Relaxed point defects in TiRh4 (I4/m)

Each is one defect in a periodic cell, named by the atoms that it adds and removes. Nearby atoms may have rearranged, and its site needn't be the most stable one. Unless it was free, the lattice is the bulk crystal's, which may come from another functional.

One Rh vacancy (Rh39Ti10), relaxed in r2SCAN:
49
Lattice="-6.0047 -6.0047 3.8771 -3.0024 9.0071 -1.9386 0 -6.0047 -7.7542" pbc="T T T"
Rh -1.189 -2.4 -7.757
Rh -3.605 -1.193 -7.76
Rh -2.39 1.183 -7.763
Ti -3.051 -9.014 -5.768
Rh -1.817 -6.622 -5.822
Rh -4.179 -5.385 -5.817
Rh -6.629 -4.162 -5.816
Rh -0.582 -4.178 -5.838
Ti -3.06 -2.965 -5.824
Rh -5.423 -1.804 -5.825
Rh -1.831 -0.613 -5.825
Rh -4.199 0.62 -5.812
Ti -2.996 2.997 -5.812
Ti -5.979 -11.901 -3.881
Rh -3.615 -7.188 -3.885
Ti -6.013 -6.009 -3.884
Rh -2.369 -4.815 -3.903
Rh -4.822 -3.62 -3.875
Rh -7.186 -2.376 -3.882
Rh -1.198 -2.382 -3.886
Rh -3.628 -1.176 -3.873
Ti -6.064 0.003 -3.928
Rh -2.375 1.187 -3.869
Rh -4.814 2.391 -3.876
Rh -3.628 4.836 -3.875
Rh -5.376 -7.853 -1.967
Rh -4.164 -5.386 -1.95
Rh -6.63 -4.183 -1.942
Ti -2.999 -2.988 -1.942
Rh -5.388 -1.815 -1.941
Rh -7.845 -0.62 -1.944
Rh -1.813 -0.615 -1.941
Rh -4.188 0.616 -1.939
Rh -6.626 1.825 -1.945
Ti -3.004 3.005 -1.937
Rh -5.382 4.196 -1.939
Rh -4.181 6.648 -1.934
Ti -5.988 -6.046 -0.059
Rh -4.835 -3.629 0.004
Rh -7.189 -2.379 -0.002
Rh -3.614 -1.183 -0.003
Ti -5.993 -0.036 0.041
Rh -8.391 1.185 0
Rh -2.376 1.188 -0.007
Rh -4.831 2.38 -0.014
Rh -7.193 3.621 -0.01
Rh -6.587 -4.175 1.95
Rh -7.829 -0.615 1.935
Rh -5.376 -1.844 1.954
